Relaxed structures: P63/m Ba4Ta2O9(0001) on I41/amd YVO4(110)

2 cells of Ba4Ta2O9(0001) on 2 of YVO4(110), with [11-20] along [001]; the film is strained by +3.5% and −4.4% in the plane and +0.5% along its normal. The learned potential PET-MAD placed the film on the substrate, for up to three pairs of terminations. DFT then relaxed up to 6 Å on each side of the interface, with the rest of the substrate held and the rest of the film rigid, and the same atoms of each slab alone.

The interface (24 Ba, 118 O, 12 Ta, 16 V and 16 Y atoms), relaxed in r2SCAN+rVV10:
186
Lattice="3.3322 5.3275 0 -8.5175 5.3275 0 0 0 57.6" pbc="T T F"
O -1.31 1.211 6.693
O -1.274 4.115 6.685
O -3.902 6.539 6.693
O -3.866 9.442 6.685
V -1.297 2.665 7.556
V -3.89 7.992 7.556
Y -5.558 5.328 7.785
Y 0.367 5.328 7.785
O -2.73 2.297 8.506
O 0.129 3.033 8.516
O -5.323 7.624 8.506
O -2.464 8.361 8.516
O -3.978 4.912 9.283
O 1.947 4.912 9.283
O -7.138 5.749 9.277
O -1.214 5.749 9.277
Y -4.259 2.664 10.141
Y 1.666 2.664 10.141
V 0 0.001 10.194
V -2.593 5.328 10.194
O -0.196 1.411 11.115
O -2.392 3.914 11.108
O -2.789 6.738 11.115
O -4.984 9.241 11.108
O -5.355 3.912 11.764
O 0.569 3.912 11.764
O -5.753 6.742 11.762
O 0.172 6.742 11.762
Y -1.296 2.664 12.694
V -5.555 5.327 12.694
V 0.37 5.327 12.694
Y -3.889 7.991 12.694
O -6.923 4.892 13.623
O -0.998 4.892 13.623
O -4.187 5.763 13.623
O 1.738 5.763 13.623
O 0.298 2.228 14.277
O -2.891 3.099 14.277
O -2.294 7.556 14.277
O -5.484 8.427 14.277
Y 0 0 15.206
V -4.259 2.664 15.206
V 1.666 2.664 15.206
Y -2.593 5.327 15.206
O -4.466 4.084 16.134
O 1.459 4.084 16.134
O -6.644 6.571 16.134
O -0.719 6.571 16.134
O -1.089 1.244 16.788
O -1.503 4.084 16.788
O -3.682 6.571 16.788
O -4.096 9.412 16.788
V -1.296 2.664 17.717
Y -5.555 5.327 17.717
Y 0.37 5.327 17.717
V -3.889 7.991 17.717
O -2.664 2.228 18.646
O 0.071 3.099 18.646
O -5.257 7.556 18.646
O -2.521 8.427 18.646
O -3.96 4.892 19.3
O 1.964 4.892 19.3
O -7.15 5.763 19.3
O -1.225 5.763 19.3
V 0 0 20.229
Y -4.259 2.664 20.229
Y 1.666 2.664 20.229
V -2.593 5.327 20.229
O -2.381 3.902 21.12
O -4.971 9.225 21.137
O -0.17 1.418 21.162
O -2.787 6.726 21.183
O -5.704 6.619 21.727
O 0.262 6.737 21.705
O -5.292 3.814 21.932
O 0.617 3.909 21.909
Y -1.273 2.706 22.637
Y -3.941 7.948 22.745
V -5.565 5.275 22.789
V 0.376 5.4 22.752
O -1.084 5.168 23.572
O -6.946 4.822 23.66
O -4.232 5.713 23.8
O 1.645 5.916 23.776
O -2.917 3.234 24.113
O -5.79 7.998 24.066
O -0.225 2.789 24.608
O -2.462 7.536 24.606
V -4.16 2.604 25.083
V 1.444 2.836 25.129
Y -2.578 5.298 25.341
O -0.284 6.593 25.947
Y -1.157 1.113 26.05
O 1.817 4.192 26.072
O -4.281 3.882 26.185
O -7.243 6.847 26.205
Ba -3.572 9.615 26.38
O -2.697 5.638 27.588
O -1.434 2.347 27.863
O 3.177 5.322 27.98
O -5.524 5.596 28.327
O -3.848 8.036 28.354
Ba -0.812 7.867 28.54
Ba -6.745 8.088 28.535
O 0.38 5.423 28.555
Ta -3.888 6.226 28.964
Ta -1.361 0.857 29.148
O -3.914 4.71 30.395
O -2.332 6.766 30.445
O 0.211 1.489 30.464
Ba -6.885 4.439 30.473
O -2.336 1.961 30.601
Ba -1 4.403 30.575
O 1.958 4.696 30.58
O -4.951 7.181 30.612
Ta -3.715 6.27 31.993
Ta -1.106 0.92 32.054
Ba -3.957 2.748 32.476
Ba -6.55 8.076 32.476
O -2.573 4.986 32.834
O -5.166 10.313 32.834
O -0.645 2.537 32.899
O -5.313 5.775 32.891
O 0.612 5.775 32.891
O -3.238 7.864 32.899
Ba -6.784 4.48 34.66
Ba -0.859 4.48 34.66
O -2.325 3.186 36.43
O -6.995 6.428 36.418
O -1.07 6.428 36.418
O -4.917 8.514 36.43
O -5.067 3.979 36.484
O 0.858 3.979 36.484
Ba -1.089 0.885 36.841
Ba -3.682 6.212 36.841
Ta -3.939 2.717 37.298
Ta -6.531 8.045 37.298
O 0.526 2.224 38.786
O -3.587 4.227 38.787
O 2.337 4.227 38.787
Ba -6.745 4.513 38.784
Ba -0.82 4.513 38.784
O -5.406 7.002 38.785
O 0.519 7.002 38.785
O -2.067 7.551 38.786
Ta -3.939 2.716 40.274
Ta -6.532 8.044 40.274
Ba -1.091 0.886 40.731
Ba -3.683 6.214 40.731
O -2.329 3.183 41.149
O -5.068 3.976 41.087
O 0.857 3.976 41.087
O -4.922 8.511 41.149
O -6.995 6.424 41.151
O -1.07 6.424 41.151
Ba -6.784 4.483 42.912
Ba -0.859 4.483 42.912
O -0.647 2.538 44.674
O -2.578 4.987 44.735
O -5.316 5.776 44.684
O 0.608 5.776 44.684
O -3.24 7.865 44.674
O -5.17 10.314 44.735
Ba -3.957 2.75 45.093
Ba -6.55 8.077 45.093
Ta -1.111 0.919 45.552
Ta -3.703 6.247 45.552
O -2.24 1.987 47.044
Ba -0.899 4.426 46.953
O -4.01 4.697 47.003
O -2.226 6.717 47.026
O -4.831 7.261 47.025
O 0.334 1.433 47.06
O 1.843 4.78 47.081
Ba -6.838 4.462 47.188
Ta -3.709 6.193 48.517
Ta -1.098 0.962 48.556
Ba -4.127 2.812 48.919
Ba -6.398 8.038 49.021
O -5.315 5.653 49.265
O -5.205 10.362 49.339
O -0.542 2.596 49.446
O -2.5 4.957 49.371
O -3.343 7.802 49.365
O 0.585 5.945 49.533
Ba -0.794 4.495 50.897

The strained slab of P63/m Ba4Ta2O9(0001) alone (24 Ba, 54 O and 12 Ta atoms), relaxed in r2SCAN+rVV10:
90
Lattice="3.3322 5.3275 0 -8.5175 5.3275 0 0 0 38.4" pbc="T T F"
Ba -6.707 4.509 7.098
O -5.339 5.962 8.454
O -3.121 7.921 8.531
O -0.748 2.471 8.617
O -2.616 5.027 8.633
O -5.092 10.28 8.618
O 0.609 5.654 8.726
Ba -3.796 2.701 8.989
Ba -6.724 8.143 9.097
Ta -3.682 6.288 9.42
Ta -1.113 0.866 9.476
Ba -0.909 4.464 10.816
O -4.077 4.78 10.897
O -2.253 6.761 10.916
O -4.826 7.309 10.936
O 0.37 1.386 10.962
O -2.228 1.934 10.969
O 1.914 4.697 10.986
Ba -6.826 4.418 11.05
Ta -3.702 6.244 12.424
Ta -1.109 0.924 12.451
Ba -3.955 2.748 12.89
Ba -6.547 8.076 12.89
O -2.571 4.985 13.248
O -5.163 10.313 13.248
O -0.643 2.536 13.313
O -5.31 5.775 13.305
O 0.615 5.775 13.305
O -3.235 7.864 13.313
Ba -6.781 4.48 15.074
Ba -0.856 4.48 15.074
O -2.322 3.186 16.844
O -6.992 6.428 16.832
O -1.068 6.428 16.832
O -4.915 8.514 16.844
O -5.064 3.978 16.899
O 0.861 3.978 16.899
Ba -1.087 0.885 17.256
Ba -3.679 6.212 17.256
Ta -3.936 2.717 17.712
Ta -6.529 8.045 17.712
O 0.528 2.224 19.2
O -3.585 4.227 19.201
O 2.34 4.227 19.201
Ba -6.742 4.513 19.199
Ba -0.817 4.513 19.199
O -5.404 7.001 19.2
O 0.521 7.001 19.2
O -2.064 7.551 19.2
Ta -3.936 2.716 20.688
Ta -6.529 8.044 20.688
Ba -1.088 0.886 21.145
Ba -3.681 6.213 21.145
O -5.065 3.976 21.501
O 0.86 3.976 21.501
O -2.327 3.183 21.564
O -6.992 6.424 21.565
O -1.067 6.424 21.565
O -4.919 8.511 21.564
Ba -6.782 4.483 23.327
Ba -0.857 4.483 23.327
O -0.644 2.538 25.088
O -2.575 4.986 25.149
O -5.314 5.776 25.098
O 0.611 5.776 25.098
O -3.237 7.865 25.088
O -5.168 10.314 25.149
Ba -3.954 2.75 25.507
Ba -6.547 8.077 25.507
Ta -1.108 0.919 25.966
Ta -3.701 6.246 25.966
Ba -0.896 4.426 27.368
O -4.007 4.697 27.418
O -2.223 6.717 27.441
O -4.828 7.261 27.44
O 0.336 1.432 27.475
O -2.237 1.987 27.458
O 1.846 4.78 27.495
Ba -6.835 4.462 27.602
Ta -3.706 6.193 28.932
Ta -1.095 0.962 28.97
Ba -4.125 2.812 29.333
Ba -6.395 8.037 29.435
O -5.312 5.653 29.679
O -2.497 4.957 29.786
O -3.341 7.801 29.779
O -5.203 10.361 29.754
O -0.539 2.595 29.86
O 0.588 5.945 29.947
Ba -0.792 4.495 31.311
